Relaxed structures: Fd-3m HfMo2(100) on P63/mmc NiAs(10-11)

3 cells of HfMo2(100) on 4 of NiAs(10-11), with [001] along [1-210]; the film is strained by +4.2% and −4.6% in the plane and +0.4% along its normal. The learned potential PET-MAD placed the film on the substrate, for up to three pairs of terminations. DFT then relaxed up to 6 Å on each side of the interface, with the rest of the substrate held and the rest of the film rigid, and the same atoms of each slab alone.

The interface (40 As, 21 Hf, 42 Mo and 40 Ni atoms), relaxed in r2SCAN+rVV10:
143
Lattice="7.1869 0 0 -3.5935 11.7773 0 0 0 38.4" pbc="T T F"
As -0.002 0.065 6.849
As 3.592 0.065 6.849
As -1.798 5.954 6.849
As 1.795 5.954 6.849
As -0.001 3.06 7.241
As 3.592 3.06 7.241
As -1.798 8.949 7.241
As 1.796 8.949 7.241
Ni 1.795 1.597 7.302
Ni 5.388 1.597 7.302
Ni -0.002 7.486 7.302
Ni 3.592 7.486 7.302
Ni -0.003 5.225 8.353
Ni 3.59 5.225 8.353
Ni -1.8 11.114 8.353
Ni 1.793 11.114 8.353
As 1.798 1.436 9.56
As 5.391 1.436 9.56
As 0.001 7.325 9.56
As 3.595 7.325 9.56
Ni 0.001 3.064 9.691
Ni 3.594 3.064 9.691
Ni -1.796 8.953 9.691
Ni 1.798 8.953 9.691
As 1.796 4.718 9.854
As 5.39 4.718 9.854
As 0 10.607 9.854
As 3.593 10.607 9.854
Ni -0.002 0.958 11.069
Ni 3.592 0.958 11.069
Ni -1.798 6.847 11.069
Ni 1.795 6.847 11.069
As 0 3.112 12.113
As 3.593 3.112 12.113
As -1.797 9.001 12.113
As 1.797 9.001 12.113
Ni 1.797 4.721 12.333
Ni 5.39 4.721 12.333
Ni 0 10.61 12.333
Ni 3.594 10.61 12.333
As 1.797 0.442 12.553
As 5.39 0.442 12.553
As 0 6.331 12.553
As 3.594 6.331 12.553
Ni 0.025 8.449 13.645
Ni 1.774 2.59 13.657
Ni 5.408 2.588 13.714
Ni 3.591 8.523 13.707
As 0.033 10.56 14.734
As 3.572 10.73 14.706
As 1.773 4.68 14.831
As 5.407 4.701 14.794
Ni 1.82 0.445 14.893
Ni 0.019 6.285 14.943
Ni 3.609 6.304 14.869
Ni 5.334 0.441 14.961
As -1.77 7.853 15.158
As 1.798 7.985 15.234
As 0.046 2.087 15.275
As 3.553 2.064 15.264
Ni -1.87 9.983 16.036
Ni 3.576 4.24 16.329
Ni -0.003 4.257 16.417
Ni 2.006 10.158 16.392
Ni -0.196 11.593 16.816
As 3.588 6.493 17.207
Ni 1.581 7.942 17.617
Ni -1.743 7.96 17.591
As 5.503 0.489 17.681
Ni 3.724 2.043 17.668
Ni 0.035 2.076 17.695
As -0.121 6.263 17.68
As 5.331 3.652 17.812
As 3.899 9.757 17.868
As 1.471 0.325 18.029
As -0.059 9.544 17.992
Ni 1.914 5.562 18.379
As 2.106 3.221 18.654
Ni 5.119 5.806 18.947
Ni 1.969 10.161 18.993
Hf 3.573 0.051 19.671
Hf -0.088 4.111 19.722
Hf 3.441 7.81 19.685
Mo 6.296 0.951 20.213
Mo 4.399 3.062 20.259
Mo -0.946 8.813 20.309
Mo -2.859 10.905 20.333
Mo 0.687 7.023 20.375
Mo 2.754 4.909 20.601
Hf 1.719 2.025 21.396
Hf 5.321 5.976 21.534
Hf 1.688 9.86 21.506
Mo 4.426 1.06 22.275
Mo 6.207 2.963 22.269
Mo 0.813 4.973 22.349
Mo 2.577 6.94 22.325
Mo 4.417 8.907 22.291
Mo -1.001 10.868 22.288
Hf 7.096 0.058 23.22
Hf 3.527 3.967 23.271
Hf -0.1 7.931 23.278
Mo 2.603 1.051 24.188
Mo 0.81 2.983 24.199
Mo -0.978 4.957 24.226
Mo 4.405 6.947 24.229
Mo 2.604 8.898 24.21
Mo 0.803 10.872 24.213
Hf 5.303 2.027 25.152
Hf 1.709 5.953 25.152
Hf -1.884 9.879 25.152
Mo 0.81 1.047 26.097
Mo 2.607 3.009 26.097
Mo 4.403 4.972 26.097
Mo -0.986 6.934 26.097
Mo 0.81 8.898 26.097
Mo 2.607 10.86 26.097
Hf 3.508 0.067 27.034
Hf -0.085 3.993 27.034
Hf 3.508 7.918 27.034
Mo 6.196 1.039 27.983
Mo 4.413 3.018 27.981
Mo 2.602 4.965 27.983
Mo 0.819 6.944 27.981
Mo -0.991 8.891 27.983
Mo -2.774 10.87 27.981
Hf 1.711 2.031 28.909
Hf 5.304 5.957 28.909
Hf 1.71 9.883 28.909
Mo 4.392 1.061 29.877
Mo 6.212 2.999 29.879
Mo 0.799 4.987 29.877
Mo 2.619 6.924 29.879
Mo 4.392 8.913 29.877
Mo -0.975 10.85 29.879
Hf 7.104 0.076 30.748
Hf 3.51 4.001 30.748
Hf -0.083 7.927 30.748
Mo 2.586 1.242 31.623
Mo 0.858 2.815 31.625
Mo -1.008 5.167 31.623
Mo 4.452 6.741 31.625
Mo 2.586 9.093 31.623
Mo 0.858 10.667 31.625

The strained slab of Fd-3m HfMo2(100) alone (21 Hf and 42 Mo atoms), relaxed in r2SCAN+rVV10:
63
Lattice="7.1869 0 0 -3.5935 11.7773 0 0 0 25.6" pbc="T T F"
Hf -0.013 4.045 6.849
Hf 3.475 7.877 6.849
Hf 3.53 0.074 6.854
Mo 6.237 1 7.567
Mo 4.466 3.044 7.556
Mo 2.701 4.877 7.626
Mo 0.758 7.042 7.626
Mo -1.009 8.88 7.555
Mo -2.773 10.917 7.564
Hf 1.739 2.029 8.544
Hf 5.323 5.959 8.542
Hf 1.721 9.89 8.544
Mo 4.437 1.047 9.438
Mo 6.227 3.02 9.435
Mo 0.848 4.982 9.421
Mo 2.609 6.936 9.419
Mo 4.419 8.898 9.437
Mo -0.977 10.873 9.438
Hf 7.12 0.07 10.361
Hf 3.534 3.987 10.379
Hf -0.075 7.932 10.379
Mo 2.635 1.053 11.33
Mo 0.822 3.019 11.327
Mo -0.958 4.977 11.328
Mo 4.416 6.941 11.329
Mo 2.637 8.899 11.327
Mo 0.824 10.866 11.33
Hf 5.323 2.033 12.268
Hf 1.73 5.959 12.268
Hf -1.864 9.884 12.268
Mo 0.831 1.052 13.213
Mo 2.628 3.014 13.213
Mo 4.424 4.978 13.213
Mo -0.966 6.94 13.213
Mo 0.831 8.904 13.213
Mo 2.628 10.866 13.213
Hf 3.529 0.072 14.15
Hf -0.065 3.998 14.15
Hf 3.529 7.924 14.15
Mo 6.217 1.045 15.099
Mo 4.434 3.024 15.097
Mo 2.623 4.971 15.099
Mo 0.84 6.949 15.097
Mo -0.97 8.896 15.099
Mo -2.753 10.875 15.097
Hf 1.731 2.037 16.025
Hf 5.325 5.963 16.025
Hf 1.731 9.888 16.025
Mo 4.413 1.067 16.993
Mo 6.233 3.004 16.995
Mo 0.819 4.993 16.993
Mo 2.639 6.93 16.995
Mo 4.413 8.919 16.993
Mo -0.954 10.856 16.995
Hf 7.124 0.081 17.864
Hf 3.531 4.007 17.864
Hf -0.062 7.933 17.864
Mo 2.607 1.247 18.739
Mo 0.879 2.821 18.741
Mo -0.987 5.173 18.739
Mo 4.473 6.747 18.741
Mo 2.607 9.099 18.739
Mo 0.879 10.672 18.741

The interface (40 As, 21 Hf, 42 Mo and 40 Ni atoms), relaxed in r2SCAN+rVV10:
143
Lattice="7.1869 0 0 -3.5935 11.7773 0 0 0 38.4" pbc="T T F"
As -0.002 0.065 6.589
As 3.592 0.065 6.589
As -1.798 5.954 6.589
As 1.795 5.954 6.589
Ni 1.795 1.597 7.041
Ni 5.388 1.597 7.041
As -0.001 3.06 6.98
As 3.592 3.06 6.98
Ni -0.002 7.486 7.041
Ni 3.592 7.486 7.041
As -1.798 8.949 6.98
As 1.796 8.949 6.98
Ni -0.003 5.225 8.092
Ni 3.59 5.225 8.092
Ni -1.8 11.114 8.092
Ni 1.793 11.114 8.092
As 1.798 1.436 9.299
As 5.391 1.436 9.299
As 0.001 7.325 9.299
As 3.595 7.325 9.299
Ni 0.001 3.064 9.43
Ni 3.594 3.064 9.43
Ni -1.796 8.953 9.43
Ni 1.798 8.953 9.43
As 1.796 4.718 9.593
As 5.39 4.718 9.593
As 0 10.607 9.593
As 3.593 10.607 9.593
Ni -0.002 0.958 10.808
Ni 3.592 0.958 10.808
Ni -1.798 6.847 10.808
Ni 1.795 6.847 10.808
As 0 3.112 11.852
As 3.593 3.112 11.852
As -1.797 9.001 11.852
As 1.797 9.001 11.852
Ni 1.797 4.721 12.072
Ni 5.39 4.721 12.072
Ni 0 10.61 12.072
Ni 3.594 10.61 12.072
As 1.797 0.442 12.292
As 5.39 0.442 12.292
As 0 6.331 12.292
As 3.594 6.331 12.292
Ni 5.391 2.57 13.38
Ni 0.038 8.433 13.354
Ni 3.579 8.515 13.39
Ni 1.79 2.694 13.557
As 1.746 4.959 14.373
As 5.325 4.706 14.515
As 3.566 10.646 14.485
Ni 1.802 0.433 14.596
As 0.03 10.513 14.589
Ni 5.36 0.399 14.706
Ni 3.597 6.395 14.65
Ni -0.087 6.338 14.906
As -1.783 8.06 14.946
As -0.047 2.022 14.953
As 3.614 1.984 14.986
As 1.736 7.984 15.002
Ni 3.33 4.136 15.817
Ni -1.847 10.216 16.032
Ni 0.716 3.909 16.118
Ni 1.846 10.05 16.125
Ni 5.575 4.408 16.798
As 3.9 6.333 16.943
As 1.843 0.608 16.973
Ni 0.815 7.988 17.176
Ni -0.294 1.824 17.258
Ni -1.787 8.11 17.316
As 5.21 0.197 17.414
Ni 3.817 2.104 17.391
As 0.182 5.804 17.404
As 3.702 9.723 17.597
As 2.292 3.944 17.925
As 5.579 3.156 18.743
Ni 2.378 6.33 18.65
Ni -1.441 10.774 18.677
Mo 1.381 9.824 18.872
Mo 5.188 5.912 19.03
Mo 1.579 1.836 19.113
Ni 3.271 11.652 19.19
As -0.495 7.933 19.253
Hf 4.201 0.926 19.941
Hf 4.143 8.827 20.011
Hf 0.636 4.822 20.059
Mo 1.497 0.028 20.941
Mo -0.286 1.96 20.891
Mo 3.355 5.869 20.923
Mo 1.557 7.839 20.857
Mo -0.283 9.847 20.894
Mo 5.045 4.013 21.019
Hf 2.395 10.792 21.791
Hf 2.41 2.924 21.898
Hf -1.151 6.894 21.868
Mo 3.342 0.025 22.82
Mo 5.124 1.977 22.773
Mo -0.269 3.955 22.825
Mo 1.537 5.917 22.773
Mo 3.337 7.889 22.802
Mo -2.072 9.85 22.778
Hf 0.621 1.004 23.732
Hf 0.637 8.865 23.724
Hf 4.216 4.949 23.762
Mo 5.125 0.025 24.685
Mo 3.329 1.994 24.69
Mo 1.523 3.951 24.698
Mo -0.258 5.92 24.677
Mo -2.063 7.88 24.689
Mo 3.324 9.85 24.674
Hf 6.023 2.976 25.639
Hf 2.429 6.902 25.639
Hf -1.164 10.828 25.639
Mo 6.921 0.032 26.584
Mo 1.53 1.995 26.583
Mo 3.327 3.958 26.584
Mo 5.124 5.921 26.583
Mo -0.266 7.883 26.584
Mo 1.53 9.847 26.583
Hf 4.23 1.009 27.516
Hf 0.637 4.935 27.516
Hf 4.23 8.861 27.516
Mo 1.547 0.038 28.435
Mo 5.141 3.964 28.435
Mo 1.547 7.89 28.435
Mo -0.272 1.998 28.486
Mo 3.322 5.924 28.486
Mo -0.272 9.85 28.486
Hf 2.432 2.968 29.387
Hf -1.161 6.893 29.387
Hf 2.432 10.819 29.387
Mo 5.09 1.996 30.339
Mo 1.496 5.922 30.339
Mo -2.097 9.847 30.339
Mo 3.325 0.031 30.414
Mo -0.269 3.957 30.414
Mo 3.325 7.883 30.414
Hf 0.649 0.961 31.11
Hf 4.242 4.887 31.11
Hf 0.649 8.812 31.11
Mo 3.312 1.982 31.891
Mo -0.282 5.908 31.891
Mo 3.312 9.834 31.891

The strained slab of Fd-3m HfMo2(100) alone (21 Hf and 42 Mo atoms), relaxed in r2SCAN+rVV10:
63
Lattice="7.1869 0 0 -3.5935 11.7773 0 0 0 25.6" pbc="T T F"
Mo 1.541 2.002 6.492
Mo 5.134 5.928 6.492
Mo 1.541 9.853 6.492
Hf 4.216 0.966 7.285
Hf 0.623 4.892 7.285
Hf 4.216 8.818 7.285
Mo 1.546 0.11 7.989
Mo 5.14 4.036 7.989
Mo 1.546 7.961 7.989
Mo -0.253 2.043 8.083
Mo 3.34 5.969 8.083
Mo -0.253 9.895 8.083
Hf 2.426 2.979 9.034
Hf -1.168 6.904 9.034
Hf 2.426 10.83 9.034
Mo 5.12 2.006 9.913
Mo 1.527 5.932 9.913
Mo -2.067 9.858 9.913
Mo 3.297 0.044 9.995
Mo -0.297 3.97 9.995
Mo 3.297 7.896 9.995
Hf 0.616 1.024 10.899
Hf 4.21 4.95 10.899
Hf 0.616 8.876 10.899
Mo 3.328 2.006 11.829
Mo -0.266 5.932 11.829
Mo 3.327 9.858 11.829
Mo 5.118 0.041 11.86
Mo 1.524 3.967 11.86
Mo -2.069 7.893 11.86
Hf 6.018 2.988 12.8
Hf 2.424 6.913 12.8
Hf -1.169 10.839 12.8
Mo 6.916 0.043 13.745
Mo 1.525 2.007 13.745
Mo 3.322 3.969 13.745
Mo 5.119 5.933 13.745
Mo -0.271 7.895 13.745
Mo 1.525 9.859 13.745
Hf 4.225 1.021 14.677
Hf 0.632 4.947 14.677
Hf 4.225 8.872 14.677
Mo 1.543 0.05 15.596
Mo -0.277 2.01 15.648
Mo 5.136 3.976 15.596
Mo 3.317 5.935 15.648
Mo 1.542 7.901 15.596
Mo -0.277 9.861 15.648
Hf 2.427 2.979 16.549
Hf -1.166 6.905 16.549
Hf 2.427 10.831 16.549
Mo 5.085 2.007 17.501
Mo 1.491 5.933 17.501
Mo -2.102 9.859 17.501
Mo 3.32 0.043 17.575
Mo -0.273 3.969 17.575
Mo 3.32 7.894 17.575
Hf 0.644 0.972 18.271
Hf 4.238 4.898 18.271
Hf 0.644 8.824 18.271
Mo 3.307 1.994 19.052
Mo -0.286 5.92 19.052
Mo 3.307 9.845 19.052

The interface (40 As, 21 Hf, 42 Mo and 40 Ni atoms), relaxed in r2SCAN+rVV10:
143
Lattice="7.1869 0 0 -3.5935 11.7773 0 0 0 38.4" pbc="T T F"
Ni 1.798 3.831 6.662
Ni 5.391 3.831 6.662
Ni 0.001 9.72 6.662
Ni 3.594 9.72 6.662
As 0.002 0.102 7.089
As 3.595 0.102 7.089
As -1.795 5.99 7.089
As 1.799 5.99 7.089
Ni 1.799 1.499 7.608
Ni 5.392 1.499 7.608
Ni 0.002 7.388 7.608
Ni 3.595 7.388 7.608
As -0.001 3.025 7.699
As 3.593 3.025 7.699
As -1.797 8.914 7.699
As 1.796 8.914 7.699
Ni -0.004 5.223 8.766
Ni 3.589 5.223 8.766
Ni -1.801 11.112 8.766
Ni 1.792 11.112 8.766
As 1.798 1.429 9.942
As 5.392 1.429 9.942
As 0.001 7.318 9.942
As 3.595 7.318 9.942
Ni 0.003 3.084 10.1
Ni 3.596 3.084 10.1
Ni -1.794 8.973 10.1
Ni 1.799 8.973 10.1
As 1.797 4.699 10.297
As 5.39 4.699 10.297
As 0 10.588 10.297
As 3.593 10.588 10.297
Ni 0 0.955 11.416
Ni 3.593 0.955 11.416
Ni -1.797 6.843 11.416
Ni 1.797 6.843 11.416
As 0 3.112 12.517
As 3.593 3.112 12.517
As -1.797 9.001 12.517
As 1.797 9.001 12.517
Ni 1.797 4.721 12.737
Ni 5.39 4.721 12.737
Ni 0 10.61 12.737
Ni 3.594 10.61 12.737
As 1.797 0.442 12.957
As 5.39 0.442 12.957
As 0 6.331 12.957
As 3.594 6.331 12.957
Ni 1.796 2.609 14.037
Ni 5.39 2.587 14.037
Ni 0.017 8.457 13.999
Ni 3.574 8.507 14.067
As 3.555 10.704 15.11
As 1.781 4.765 15.15
As 5.398 4.752 15.168
As 0.013 10.585 15.239
Ni 1.785 0.494 15.352
Ni 5.365 0.473 15.412
Ni 0.006 6.349 15.407
Ni 3.605 6.391 15.396
As -0.006 2.14 15.543
As -1.765 8.008 15.521
As 3.596 2.053 15.559
As 1.761 8.019 15.586
Ni -1.853 10.128 16.597
Ni 3.588 4.216 16.664
Ni 1.814 10.119 16.741
Ni -0.015 4.248 16.786
As 1.758 0.399 17.802
As 3.609 6.275 17.829
Ni -1.799 7.84 17.823
Ni -0.028 1.938 17.883
Ni 3.624 1.972 17.935
Ni 1.849 7.799 17.917
As 5.421 0.357 18.049
As 0.045 6.341 18.008
As 3.664 9.596 18.052
As 1.881 3.636 18.151
As 5.324 3.566 18.197
As -0.717 9.109 19.523
Mo 1.79 9.836 19.709
Mo -0.098 11.733 19.671
Mo 0.04 4.112 19.767
Mo 5.306 5.877 19.75
Mo 3.588 7.871 19.916
Mo 1.808 1.868 19.96
Hf 4.476 2.911 20.723
Hf 0.912 6.961 20.71
Hf -2.712 10.809 20.794
Mo 5.392 0.038 21.62
Mo -0.028 2.01 21.686
Mo 1.793 3.978 21.668
Mo 3.596 5.903 21.689
Mo -1.766 7.885 21.731
Mo 0.07 9.914 21.825
Hf 2.699 0.996 22.638
Hf -0.896 4.951 22.577
Hf 2.707 8.881 22.634
Mo 5.388 2.018 23.55
Mo -0.01 0.038 23.564
Mo 3.602 3.959 23.56
Mo 1.795 5.924 23.561
Mo 0.009 7.869 23.577
Mo -1.802 9.869 23.589
Hf 0.894 2.988 24.507
Hf 4.489 6.903 24.517
Hf 0.911 10.854 24.535
Mo 1.795 0.042 25.465
Mo 3.591 2.005 25.465
Mo 5.388 3.967 25.465
Mo -0.002 5.931 25.465
Mo 1.795 7.893 25.465
Mo 3.591 9.857 25.465
Hf 6.288 1.024 26.41
Hf 2.694 4.949 26.41
Hf -0.899 8.875 26.41
Mo 3.596 0.045 27.349
Mo 1.794 1.998 27.349
Mo 0.003 3.971 27.349
Mo -1.8 5.924 27.349
Mo 3.596 7.896 27.349
Mo 1.794 9.85 27.349
Hf 4.493 2.989 28.301
Hf 0.9 6.915 28.301
Hf -2.694 10.841 28.301
Mo 5.405 0.028 29.209
Mo -0.01 2.022 29.216
Mo 1.812 3.954 29.209
Mo 3.583 5.948 29.216
Mo -1.781 7.879 29.209
Mo -0.01 9.874 29.216
Hf 2.704 1.029 30.136
Hf -0.889 4.955 30.136
Hf 2.704 8.881 30.136
Mo 5.389 2.062 31.08
Mo 3.613 3.916 31.08
Mo 1.795 5.987 31.08
Mo 0.02 7.842 31.08
Mo -1.798 9.913 31.08
Mo -3.574 11.768 31.08
Hf 0.919 3.001 31.82
Hf 4.513 6.927 31.82
Hf 0.919 10.853 31.82

The strained slab of Fd-3m HfMo2(100) alone (21 Hf and 42 Mo atoms), relaxed in r2SCAN+rVV10:
63
Lattice="7.1869 0 0 -3.5935 11.7773 0 0 0 25.6" pbc="T T F"
Mo 3.51 0.281 6.832
Mo -1.722 5.721 6.831
Mo 1.904 1.773 6.888
Mo -0.116 4.23 6.888
Mo 3.576 8.178 6.894
Mo 1.805 9.602 6.894
Hf 4.487 3.002 7.717
Hf 0.907 6.919 7.732
Hf -2.714 10.863 7.732
Mo 5.417 0.082 8.583
Mo -0.021 2.009 8.579
Mo 1.808 3.995 8.579
Mo 3.557 5.922 8.583
Mo -1.796 7.923 8.579
Mo -0.01 9.858 8.579
Hf 2.702 1.038 9.599
Hf -0.915 4.966 9.599
Hf 2.691 8.891 9.603
Mo 0.003 0.054 10.515
Mo 5.388 2.029 10.513
Mo 3.586 3.976 10.513
Mo 1.785 5.95 10.515
Mo -0.006 7.907 10.507
Mo -1.799 9.875 10.507
Hf 0.894 3.002 11.468
Hf 4.485 6.926 11.469
Hf 0.897 10.855 11.469
Mo 1.793 0.057 12.41
Mo 3.589 2.021 12.41
Mo 5.386 3.983 12.41
Mo -0.004 5.947 12.41
Mo 1.793 7.909 12.41
Mo 3.589 9.873 12.41
Hf 6.286 1.039 13.355
Hf 2.692 4.965 13.355
Hf -0.901 8.891 13.355
Mo 3.594 0.061 14.294
Mo 1.792 2.014 14.293
Mo 0.001 3.986 14.294
Mo -1.802 5.94 14.293
Mo 3.594 7.912 14.294
Mo 1.792 9.866 14.293
Hf 4.491 3.005 15.246
Hf 0.897 6.931 15.246
Hf -2.696 10.857 15.246
Mo 5.403 0.043 16.154
Mo -0.013 2.038 16.161
Mo 1.81 3.969 16.154
Mo 3.581 5.964 16.161
Mo -1.784 7.895 16.154
Mo -0.013 9.89 16.161
Hf 2.702 1.045 17.08
Hf -0.892 4.971 17.08
Hf 2.702 8.897 17.08
Mo 0.017 0.006 18.025
Mo 5.386 2.077 18.025
Mo 3.611 3.932 18.025
Mo 1.793 6.003 18.025
Mo 0.017 7.858 18.025
Mo -1.801 9.929 18.025
Hf 0.917 3.017 18.765
Hf 4.511 6.943 18.765
Hf 0.917 10.869 18.765
